Relaxed structures from a DFT study of a neutral C atom on Si's site in clean Si(111)-2×2 with adatoms

They can include metastable forms and reference structures, such as a clean host or a free molecule. Learned potentials proposed many of the starting structures, and made any amorphous part.

A slab (CH12Si122), relaxed in r2SCAN+rVV10 with the first 36 atoms held:
135
Lattice="13.3149 0 0 6.6575 11.5311 0 0 0 27.5" pbc="T T F"
H 4.438 0 6
H 11.096 0 6
H 1.11 1.922 6
H 7.767 1.922 6
H 4.438 3.844 6
H 11.096 3.844 6
H 7.767 5.766 6
H 14.425 5.766 6
H 4.438 7.687 6
H 11.096 7.687 6
H 7.767 9.609 6
H 14.425 9.609 6
Si 4.438 0 7.49
Si 11.096 0 7.49
Si 1.11 1.922 7.49
Si 7.767 1.922 7.49
Si 4.438 3.844 7.49
Si 11.096 3.844 7.49
Si 7.767 5.766 7.49
Si 14.425 5.766 7.49
Si 4.438 7.687 7.49
Si 11.096 7.687 7.49
Si 7.767 9.609 7.49
Si 14.425 9.609 7.49
Si 0 0 8.275
Si 6.657 0 8.275
Si 3.329 1.922 8.275
Si 9.986 1.922 8.275
Si 6.658 3.844 8.275
Si 13.315 3.844 8.275
Si 3.329 5.766 8.275
Si 9.986 5.766 8.275
Si 6.657 7.687 8.275
Si 13.315 7.687 8.275
Si 9.986 9.609 8.275
Si 16.644 9.609 8.275
Si 0.002 0.005 10.612
Si 6.666 0.002 10.613
Si 3.318 1.925 10.612
Si 13.309 3.837 10.613
Si 3.327 5.763 10.624
Si 6.667 7.672 10.613
Si 13.318 7.699 10.612
Si 9.989 9.61 10.624
Si 16.638 9.61 10.612
Si 9.963 1.962 10.665
Si 6.706 3.851 10.652
Si 9.955 5.727 10.652
Si 5.547 1.934 11.336
Si 12.195 5.772 11.336
Si 5.552 9.602 11.34
Si 2.218 0.001 11.402
Si 8.886 0.006 11.399
Si 12.196 1.917 11.399
Si 15.524 3.843 11.403
Si 5.549 5.753 11.399
Si 8.887 7.68 11.399
Si 15.534 7.689 11.402
Si 12.211 9.617 11.403
Si 8.875 3.846 11.692
Si 8.884 0.094 13.747
Si 5.635 1.979 13.654
Si 12.12 1.963 13.747
C 8.874 3.848 13.715
Si 5.635 5.707 13.747
Si 12.112 5.719 13.654
Si 8.884 7.582 13.747
Si 5.556 9.595 13.662
Si 2.216 0.008 13.754
Si 15.516 3.838 13.756
Si 15.529 7.694 13.754
Si 12.219 9.622 13.756
Si 7.904 2.205 14.361
Si 10.783 3.867 14.361
Si 7.93 5.483 14.43
Si 4.496 0.072 14.478
Si 4.45 3.814 14.482
Si 14.333 5.752 14.478
Si 4.493 7.672 14.481
Si 11.116 7.663 14.482
Si 7.753 9.554 14.481
Si 17.773 11.497 14.479
Si 14.367 1.936 14.557
Si 14.441 9.666 14.557
Si 7.717 1.98 16.741
Si 11.071 3.916 16.741
Si 4.478 0.078 16.823
Si 4.485 3.774 16.832
Si 7.804 5.702 16.835
Si 14.336 5.77 16.822
Si 11.133 7.612 16.832
Si 4.485 7.745 16.826
Si 7.694 9.598 16.826
Si 17.793 11.462 16.829
Si 14.414 1.923 16.92
Si 14.429 9.619 16.92
Si 16.638 5.76 17.237
Si 9.994 9.611 17.237
Si 9.986 1.921 17.251
Si 6.68 0.034 17.675
Si 3.316 1.927 17.734
Si 6.673 3.847 17.739
Si 13.275 3.841 17.675
Si 9.976 5.754 17.739
Si 6.688 7.635 17.673
Si 13.316 7.701 17.734
Si 16.643 9.605 17.733
Si 6.662 11.529 17.732
Si 9.983 1.929 19.523
Si 3.33 5.764 19.511
Si 9.988 9.608 19.511
Si 6.596 0.145 20.091
Si 3.473 1.923 20.131
Si 6.588 3.71 20.138
Si 13.22 3.97 20.091
Si 10.137 5.759 20.138
Si 13.242 7.563 20.131
Si 6.604 7.78 20.092
Si 16.79 9.604 20.129
Si 6.589 11.402 20.129
Si 8.936 0.095 20.636
Si 12.094 1.918 20.636
Si 15.574 3.936 20.617
Si 5.436 5.753 20.636
Si 15.588 7.59 20.643
Si 8.944 7.779 20.636
Si 12.106 9.621 20.617
Si 8.935 11.436 20.643
Si 8.932 3.748 20.66
Si 5.55 1.913 21.245
Si 12.212 5.759 21.245
Si 5.567 9.577 21.206
Si 9.989 1.916 21.928
Si 16.63 5.757 21.915
Si 10 9.617 21.915

A slab (CH12Si122), relaxed in r2SCAN+rVV10 with the first 36 atoms held:
135
Lattice="13.3149 0 0 6.6575 11.5311 0 0 0 27.5" pbc="T T F"
H 4.438 0 6
H 11.096 0 6
H 1.11 1.922 6
H 7.767 1.922 6
H 4.438 3.844 6
H 11.096 3.844 6
H 7.767 5.766 6
H 14.425 5.766 6
H 4.438 7.687 6
H 11.096 7.687 6
H 7.767 9.609 6
H 14.425 9.609 6
Si 4.438 0 7.49
Si 11.096 0 7.49
Si 1.11 1.922 7.49
Si 7.767 1.922 7.49
Si 4.438 3.844 7.49
Si 11.096 3.844 7.49
Si 7.767 5.766 7.49
Si 14.425 5.766 7.49
Si 4.438 7.687 7.49
Si 11.096 7.687 7.49
Si 7.767 9.609 7.49
Si 14.425 9.609 7.49
Si 0 0 8.275
Si 6.657 0 8.275
Si 3.329 1.922 8.275
Si 9.986 1.922 8.275
Si 6.658 3.844 8.275
Si 13.315 3.844 8.275
Si 3.329 5.766 8.275
Si 9.986 5.766 8.275
Si 6.657 7.687 8.275
Si 13.315 7.687 8.275
Si 9.986 9.609 8.275
Si 16.644 9.609 8.275
Si 13.317 0.01 10.611
Si 9.976 1.922 10.624
Si 13.317 3.834 10.611
Si 3.333 5.757 10.624
Si 9.976 5.769 10.611
Si 6.665 7.681 10.611
Si 13.322 7.695 10.611
Si 9.991 9.618 10.624
Si 16.634 9.606 10.611
Si 6.636 0.037 10.653
Si 3.371 1.922 10.653
Si 6.636 3.808 10.653
Si 12.205 5.766 11.339
Si 5.548 9.609 11.339
Si 2.219 0.015 11.396
Si 12.198 1.922 11.402
Si 2.219 3.829 11.396
Si 8.864 3.851 11.396
Si 5.561 5.758 11.396
Si 8.88 7.694 11.402
Si 15.537 7.682 11.402
Si 12.218 9.617 11.396
Si 15.521 11.524 11.396
Si 5.548 1.922 11.655
Si 8.781 0.035 13.742
Si 2.296 0.065 13.742
C 5.548 1.922 13.651
Si 2.296 3.779 13.742
Si 8.782 3.809 13.742
Si 5.565 5.666 13.742
Si 12.205 5.766 13.662
Si 5.548 9.609 13.662
Si 12.223 9.709 13.742
Si 12.2 1.922 13.754
Si 8.879 7.692 13.754
Si 15.537 7.683 13.754
Si 4.613 0.303 14.363
Si 7.417 1.922 14.363
Si 4.613 3.541 14.363
Si 11.055 3.859 14.475
Si 14.432 5.723 14.475
Si 4.472 7.66 14.475
Si 11.129 7.716 14.475
Si 7.774 9.652 14.475
Si 17.712 11.516 14.475
Si 14.42 1.922 14.558
Si 7.769 5.769 14.558
Si 14.427 9.605 14.558
Si 4.511 0.127 16.739
Si 7.62 1.923 16.739
Si 4.511 3.717 16.738
Si 11.122 3.907 16.821
Si 14.356 5.757 16.821
Si 11.137 7.633 16.82
Si 4.48 7.742 16.821
Si 7.699 9.619 16.821
Si 17.779 11.468 16.82
Si 1.117 1.923 16.926
Si 7.763 5.76 16.926
Si 14.42 9.617 16.926
Si 9.938 1.922 17.182
Si 3.353 5.723 17.182
Si 10.01 9.651 17.182
Si 6.653 0.007 17.729
Si 13.312 0.009 17.726
Si 3.336 1.922 17.728
Si 6.653 3.838 17.728
Si 13.312 3.836 17.726
Si 9.98 5.772 17.726
Si 6.666 7.686 17.726
Si 13.323 7.69 17.726
Si 16.637 9.603 17.726
Si 9.964 1.927 19.468
Si 3.336 5.753 19.468
Si 9.994 9.631 19.469
Si 6.579 0.136 20.123
Si 3.484 1.925 20.123
Si 6.577 3.711 20.122
Si 13.237 3.972 20.123
Si 10.134 5.773 20.123
Si 13.242 7.559 20.123
Si 6.586 7.819 20.123
Si 16.791 9.608 20.123
Si 19.892 11.407 20.123
Si 8.925 0.095 20.621
Si 12.074 1.924 20.597
Si 8.923 3.755 20.621
Si 2.274 3.934 20.621
Si 5.442 5.763 20.621
Si 15.597 7.578 20.597
Si 8.941 7.802 20.597
Si 12.1 9.615 20.621
Si 8.93 11.447 20.621
Si 12.205 5.767 21.246
Si 18.862 9.611 21.246
Si 5.547 1.924 21.26
Si 9.966 1.924 21.881
Si 3.337 5.751 21.882
Si 9.995 9.628 21.881
